Relaxed structures: Fd-3m HfW2(111) on Im-3m Ta(111)

3 cells of HfW2(111) on 4 of Ta(111), with [11-2] along [10-1]; the film is strained by +0.7% and +0.7% in the plane and −0.3% along its normal. The learned potential PET-MAD placed the film on the substrate, for up to three pairs of terminations. DFT then relaxed up to 6 Å on each side of the interface, with the rest of the substrate held and the rest of the film rigid, and the same atoms of each slab alone.

The strained slab of Fd-3m HfW2(111) alone (18 Hf and 36 W atoms), relaxed in r2SCAN+rVV10:
54
Lattice="9.3169 0 0 -4.6585 8.0687 0 0 0 25.6" pbc="T T F"
W 7.774 0 7.225
W 0.725 1.301 7.224
W 7.762 2.613 7.224
W 3.116 2.689 7.225
W 5.384 3.99 7.224
W 3.103 5.303 7.224
W -1.543 5.379 7.225
W 0.725 6.68 7.224
W -1.555 7.992 7.224
Hf 5.425 1.312 8.703
Hf 0.766 4.002 8.703
Hf 5.425 6.691 8.703
W 2.318 1.311 9.312
W 6.977 4 9.312
W 2.318 6.69 9.312
Hf 8.527 1.307 9.85
Hf 3.869 3.997 9.85
Hf -0.789 6.686 9.85
W 3.874 1.312 11.486
W 1.542 2.658 11.487
W 6.198 2.651 11.482
W -0.785 4.002 11.486
W 1.539 5.341 11.482
W 6.2 5.348 11.487
W 3.874 6.691 11.486
W -3.119 8.031 11.482
W 1.542 8.037 11.487
Hf 8.529 1.31 13.12
Hf 3.87 3.999 13.12
Hf -0.788 6.689 13.12
W 5.424 1.31 13.672
W 0.765 3.999 13.672
W 5.424 6.689 13.672
Hf 2.319 1.31 14.205
Hf 6.977 4 14.205
Hf 2.319 6.69 14.205
W 6.979 1.311 15.84
W -0.009 2.654 15.839
W 4.649 2.654 15.839
W 2.32 4.001 15.84
W -0.009 5.344 15.839
W 4.649 5.344 15.839
W -2.338 6.69 15.84
W -0.009 8.033 15.839
W 4.649 8.033 15.839
Hf 2.322 1.312 17.433
Hf 6.98 4.001 17.433
Hf 2.322 6.691 17.433
W 8.531 1.314 17.938
W 3.873 4.003 17.938
W -0.785 6.693 17.938
Hf 5.421 1.315 18.354
Hf 0.762 4.005 18.354
Hf 5.421 6.694 18.354

The interface (18 Hf, 52 Ta and 36 W atoms), relaxed in r2SCAN+rVV10:
106
Lattice="9.3169 0 0 -4.6585 8.0687 0 0 0 38.4" pbc="T T F"
Ta 0.004 0.003 7.334
Ta 4.663 0.003 7.334
Ta -2.325 4.038 7.334
Ta 2.334 4.038 7.334
Ta 2.335 1.345 8.076
Ta 6.994 1.345 8.076
Ta 0.006 5.379 8.076
Ta 4.665 5.379 8.076
Ta 0.008 2.689 8.82
Ta 4.666 2.689 8.82
Ta -2.321 6.723 8.82
Ta 2.337 6.723 8.82
Ta 0.004 0.003 9.931
Ta 4.662 0.003 9.931
Ta -2.325 4.037 9.931
Ta 2.333 4.037 9.931
Ta 2.332 1.346 10.831
Ta 6.99 1.346 10.831
Ta 0.002 5.38 10.831
Ta 4.661 5.38 10.831
Ta 0.001 2.69 11.792
Ta 4.66 2.69 11.792
Ta -2.328 6.725 11.792
Ta 2.33 6.725 11.792
Ta 0 0 12.748
Ta 4.659 0 12.748
Ta -2.329 4.034 12.748
Ta 2.329 4.034 12.748
Ta 6.953 1.345 13.73
Ta 2.314 1.354 13.679
Ta -0.027 5.394 13.67
Ta 4.635 5.393 13.691
Ta -0.006 2.71 14.605
Ta -2.388 6.749 14.578
Ta 4.639 2.695 14.698
Ta 2.302 6.71 14.659
Ta 4.619 0.013 15.533
Ta 6.95 4.041 15.509
Ta 9.262 0.028 15.59
Ta 2.342 4.035 15.571
Ta 0.047 5.353 16.537
Ta 2.356 1.373 16.623
Ta 4.651 5.363 16.598
Ta 6.86 1.372 16.738
Ta 0.026 2.636 17.288
Ta -2.526 6.84 17.45
Ta 2.394 6.752 17.53
Ta 4.757 2.692 17.819
Ta -2.039 4.293 18.118
Ta -0.17 7.598 18.115
Ta 9.21 0.156 18.32
Ta 2.525 4.039 18.29
Hf 5.078 5.745 19.77
W 2.151 0.601 19.938
Hf 0.476 3.183 20.008
Hf 5.465 0.645 20.052
W 6.752 3.138 20.246
W 2.065 5.907 20.158
Hf -1.036 5.964 20.766
Hf 3.67 3.183 20.935
Hf 8.363 0.525 21.03
W 3.657 0.539 22.405
W 1.365 1.86 22.431
W 1.327 4.598 22.443
W 5.994 4.577 22.434
W 3.663 5.907 22.442
W -3.293 7.261 22.354
W 6.015 1.896 22.513
W -0.983 3.242 22.488
W 1.343 7.251 22.473
Hf -0.995 5.93 24.046
Hf 8.351 0.534 24.105
Hf 3.676 3.231 24.083
W 5.218 0.533 24.636
W 0.581 3.234 24.629
W 5.233 5.928 24.61
Hf 2.123 0.541 25.162
Hf 6.782 3.23 25.162
Hf 2.123 5.92 25.162
W 6.782 0.541 26.798
W -0.204 1.886 26.797
W 4.455 1.883 26.799
W 2.123 3.231 26.798
W -0.204 4.572 26.799
W 4.455 4.575 26.797
W -2.535 5.92 26.798
W -0.204 7.265 26.797
W 4.455 7.262 26.799
Hf 2.126 0.541 28.456
Hf 6.784 3.23 28.456
Hf 2.125 5.92 28.456
W 8.339 0.54 28.959
W 3.68 3.229 28.959
W -0.978 5.919 28.959
Hf 5.231 0.541 29.585
Hf 0.573 3.231 29.585
Hf 5.231 5.92 29.585
W 0.605 0.54 31.054
W 2.892 1.858 31.052
W 7.545 1.907 31.052
W 5.263 3.229 31.054
W -1.766 4.547 31.052
W 2.887 4.597 31.052
W 0.605 5.919 31.054
W 2.892 7.237 31.052
W -1.772 7.287 31.052

The strained slab of Fd-3m HfW2(111) alone (18 Hf and 36 W atoms), relaxed in r2SCAN+rVV10:
54
Lattice="9.3169 0 0 -4.6585 8.0687 0 0 0 25.6" pbc="T T F"
Hf 5.231 0.592 7.205
Hf 0.572 3.283 7.205
Hf 5.231 5.972 7.205
W 2.138 0.615 7.663
W 6.797 3.305 7.663
W 2.138 5.995 7.663
Hf 8.348 0.613 8.22
Hf 3.69 3.303 8.22
Hf -0.969 5.992 8.22
W 3.691 0.612 9.761
W 1.36 1.958 9.761
W 6.016 1.953 9.764
W -0.968 3.302 9.761
W 1.358 4.642 9.764
W 6.018 4.647 9.761
W 3.691 5.991 9.761
W -3.301 7.332 9.764
W 1.36 7.337 9.761
Hf 8.347 0.611 11.387
Hf 3.689 3.3 11.387
Hf -0.97 5.99 11.387
W 5.242 0.611 11.924
W 0.584 3.301 11.924
W 5.242 5.99 11.924
Hf 2.135 0.61 12.47
Hf 6.793 3.299 12.47
Hf 2.135 5.989 12.47
W 6.793 0.61 14.105
W -0.192 1.954 14.105
W 4.466 1.952 14.107
W 2.135 3.3 14.105
W -0.192 4.641 14.107
W 4.466 4.644 14.105
W -2.524 5.989 14.105
W -0.192 7.334 14.105
W 4.466 7.331 14.107
Hf 2.137 0.61 15.763
Hf 6.795 3.299 15.763
Hf 2.137 5.989 15.763
W 8.35 0.609 16.266
W 3.692 3.298 16.266
W -0.967 5.988 16.266
Hf 5.242 0.61 16.893
Hf 0.584 3.299 16.893
Hf 5.242 5.989 16.893
W 0.616 0.609 18.361
W 2.904 1.927 18.359
W 7.556 1.976 18.36
W 5.275 3.298 18.361
W -1.755 4.616 18.359
W 2.898 4.666 18.36
W 0.616 5.988 18.361
W 2.904 7.306 18.359
W -1.76 7.356 18.36
